Relaxed structures from a DFT study of an O vacancy near the interface of amorphous Al2O3 on amorphous InGa3Zn2O8

They can include metastable forms and reference structures, such as a clean host or a free molecule. Learned potentials proposed many of the starting structures, and made any amorphous part.

A reaction's end (Al52Ga30HIn10O157Zn20, charge +1), relaxed in HSE06:
270
Lattice="11 0 0 0 11 0 0 0 25.3497" pbc="T T T"
Ga 8.36 3.883 0.21
O 7.85 9.344 0.216
O 0.281 9.878 0.271
In 2.537 3.883 0.383
Zn 7.469 0.272 0.645
Zn 3.598 0.665 0.665
O 5.606 7.185 0.738
Ga 5.545 5.226 0.944
Ga 9.575 9.064 0.905
Ga 3.43 7.31 1
O 3.686 5.443 1.135
O 8.921 5.445 1.142
O 5.797 3.164 1.204
In 10.938 6.165 1.177
O 1.5 7.686 1.188
O 9.015 2.812 1.576
Zn 10.963 2.869 1.63
O 0.376 0.978 1.704
O 2.967 2.296 1.669
O 3.301 10.12 1.771
Zn 1.463 9.667 1.865
O 8.994 10.49 2.137
O 6.299 0.334 2.193
O 0.715 4.502 2.342
O 9.87 7.756 2.302
Ga 6.058 2.075 2.62
O 5.988 5.489 2.787
Zn 8.285 6.358 2.768
O 3.918 7.796 2.784
Ga 10.313 0.359 3.07
O 7.258 7.965 3.113
Zn 8.735 3.594 3.262
Ga 5.615 7.268 3.309
Ga 2.817 1.986 3.444
Ga 3.864 9.871 3.484
In 7.308 9.977 3.451
O 0.395 9.822 3.579
O 4.647 2.494 3.862
Zn 4.756 4.532 3.872
Ga 10.693 8.093 3.914
O 7.281 2.422 3.963
O 0.948 6.755 4.037
Ga 1.272 4.832 4.053
O 2.865 0.344 4.168
O 10.006 1.772 4.223
O 8.716 5.171 4.302
Zn 2.831 7.145 4.37
O 5.447 9.764 4.394
O 1.74 2.94 4.557
O 3.102 5.19 4.667
O 8.59 10.639 4.98
O 3.016 8.923 5.082
Zn 1.603 10.288 5.121
Ga 8.314 1.477 5.225
O 5.189 7.216 5.164
Ga 5.462 2.388 5.573
O 5.855 4.22 5.588
O 9.98 8.018 5.589
Zn 10.799 2.834 5.738
O 0.526 4.683 5.803
Ga 4.715 8.866 5.99
In 7.827 4.692 6.127
O 6.671 1.17 6.204
Zn 10.878 6.405 6.344
O 8.891 2.849 6.404
Zn 4.923 5.855 6.415
In 2.449 3.87 6.486
O 4.022 2.433 6.748
In 9.111 9.568 6.712
O 0.583 10.297 6.718
O 4.689 10.4 7.079
O 7.12 9.03 7.292
O 0.972 2.515 7.434
O 9.161 5.843 7.393
O 1.326 7.085 7.44
H 8.676 6.673 7.468
Ga 6.502 10.785 7.512
Zn 1.473 0.656 7.719
O 3.6 5.143 7.707
O 6.387 5.728 7.797
O 4.31 7.973 7.79
Ga 0.861 8.771 7.809
O 8.612 0.218 8.098
Ga 4.413 1.81 8.423
In 7.771 2.5 8.539
O 10.108 8.816 8.453
Zn 2.841 6.817 8.682
Ga 3.934 9.721 8.697
O 3.082 0.664 8.843
O 6.026 1.049 8.831
Ga 5.122 4.816 8.871
In 6.202 7.716 8.873
O 2.114 9.36 8.967
Ga 0.348 2.785 9.196
Zn 9.115 5.266 9.355
O 9.657 3.387 9.545
O 0.18 0.898 9.622
O 4.486 3.233 9.637
Ga 9.466 0.054 9.774
O 5.503 9.566 9.753
O 1.635 3.942 9.852
O 7.964 7.06 9.875
O 4.912 6.254 9.986
Ga 9.582 7.978 10.003
Zn 1.863 0.014 10.315
O 10.425 6.394 10.284
O 8.177 1.125 10.604
Zn 6.25 0.214 10.651
O 2.366 6.9 10.749
Ga 3.075 3.28 10.853
O 9.717 9.564 10.987
In 0.899 5.391 11.278
O 2.949 9.847 11.357
O 2.391 1.701 11.495
In 9.171 2.646 11.719
Ga 4.253 6.433 11.726
Zn 7.681 6.333 11.785
O 3.497 4.645 12.036
Ga 2.192 8.352 11.98
O 5.277 1.068 12.1
O 10.981 3.603 12.092
O 8.163 4.501 12.113
O 5.948 7.032 12.334
Zn 3.648 0.179 12.564
O 10.276 1.086 12.826
Ga 1.058 1.516 12.826
O 8.412 7.908 12.895
Ga 9.799 9.139 12.858
O 0.573 8.329 12.97
O 3.436 7.508 13.076
O 0.734 5.661 13.343
Ga 6.178 1.897 13.434
O 1.949 0.044 13.544
Ga 6.652 8.298 13.521
O 8.023 2.151 13.622
O 5.987 3.71 13.669
Al 7.822 4.125 13.824
Zn 4.115 4.18 13.781
O 6.53 10.089 13.788
Al 0.165 4.086 13.878
O 1.378 2.795 14.039
Al 0.72 7.097 14.299
O 9.7 10.047 14.444
Ga 9.432 0.972 14.591
O 9.527 4.061 14.585
O 7.492 5.648 14.772
Al 3.735 7.536 14.899
O 4.194 5.736 15.039
O 5.518 1.401 15.139
O 5.774 7.641 15.099
O 3.4 9.343 15.134
Al 2.033 10.496 15.189
O 2.08 6.856 15.34
O 10.318 7.312 15.302
Al 6.468 10.877 15.336
O 3.307 3.463 15.523
Al 5.879 5.818 15.627
Al 8.766 6.521 15.735
Al 1.504 2.538 15.822
O 0.832 4.315 15.85
O 8.066 0.407 15.91
O 10.553 1.938 15.865
Al 2.532 5.16 15.869
Al 9.967 9.019 15.947
O 0.693 9.674 16.049
O 2.324 0.986 16.064
O 8.292 8.247 16.101
Al 4.807 2.734 16.187
Al 9.845 3.592 16.377
O 5.853 4.155 16.478
O 5.768 9.825 16.537
Al 6.627 8.24 16.745
Al 4.105 9.387 16.778
O 9.035 5.208 16.924
O 8.153 2.899 16.959
O 4.085 7.665 17.012
O 6.742 6.399 17.169
Al 7.372 4.446 17.361
Al 8.038 1.238 17.481
O 2.633 5.316 17.613
O 4.381 1.977 17.679
O 2.934 10.225 17.659
O 1.617 2.6 17.771
Al 1.186 9.645 17.784
Al 2.755 1.057 17.925
Al 2.917 6.989 18.149
O 10.266 9.143 18.114
O 10.403 3.502 18.19
O 1.47 7.982 18.248
O 6.616 0.639 18.336
Al 1.268 4.358 18.361
O 9.446 0.848 18.477
Al 0.005 1.836 18.536
O 6.916 8.552 18.475
O 0.972 0.243 18.584
O 0.203 5.755 18.603
Al 7.33 6.852 18.935
Al 9.545 5.085 18.953
Al 10.827 7.462 18.966
O 7.588 4.807 19.081
O 9.075 6.887 19.081
Al 5.22 1.574 19.218
Al 9.547 10.283 19.341
Al 6.461 10.081 19.396
O 4.797 9.377 19.634
O 3.479 0.959 19.675
O 3.546 6.811 19.768
O 6.048 2.929 20.135
O 1.978 4.261 20.072
O 6.046 6.458 20.099
O 0.562 1.922 20.247
O 8.054 10.105 20.218
Al 1.072 0.173 20.475
Al 6.23 4.716 20.526
O 5.802 0.48 20.625
Al 4.988 7.854 20.623
O 2.184 9.759 20.594
O 9.864 4.715 20.672
O 0.262 7.514 20.685
Al 3.859 10.488 20.667
Al 3.031 5.513 20.822
O 10.526 10.347 20.77
Al 1.404 3.045 21.242
O 4.454 4.614 21.399
Al 6.662 1.832 21.475
Al 0.126 5.836 21.526
Al 1.81 8.16 21.526
O 6.327 8.628 21.586
O 1.881 6.264 21.919
O 3.674 8.2 21.88
Al 7.701 9.586 21.877
O 8.338 2.352 21.967
O 7.267 4.881 22.033
Al 8.956 4.223 22.14
O 1.091 0.417 22.272
O 2.772 2.453 22.255
O 0.502 3.995 22.381
O 4.003 10.935 22.474
Al 10.714 10.179 22.581
Al 4.223 3.385 22.652
O 9.184 9.056 22.705
O 7.201 0.101 22.849
O 5.708 2.448 22.843
O 9.862 6.028 22.766
Al 2.569 0.822 23.032
O 0.904 8.835 23.035
Al 6.646 5.762 23.443
Al 8.533 1.367 23.452
O 5.083 6.405 23.459
Al 9.316 7.473 23.527
Al 4.278 7.918 23.481
Al 5.467 10.802 23.5
O 10.029 0.472 23.869
O 9.327 3.756 23.933
Al 0.091 3.955 24.049
O 7.651 7.106 24.029
O 5.452 9.145 24.137
O 4.115 3.47 24.415
O 2.167 0.533 24.687
O 2.957 8.018 24.65
Al 5.769 2.585 24.761
O 6.688 4.573 24.826
Al 1.128 8.383 24.771
O 5.199 0.844 24.905
O 7.587 1.914 24.858
O 0.586 2.584 25.045
O 0.973 5.134 24.998
O 10.334 7.695 24.971
Al 6.633 8.176 25.048
Al 0.453 0.737 25.196
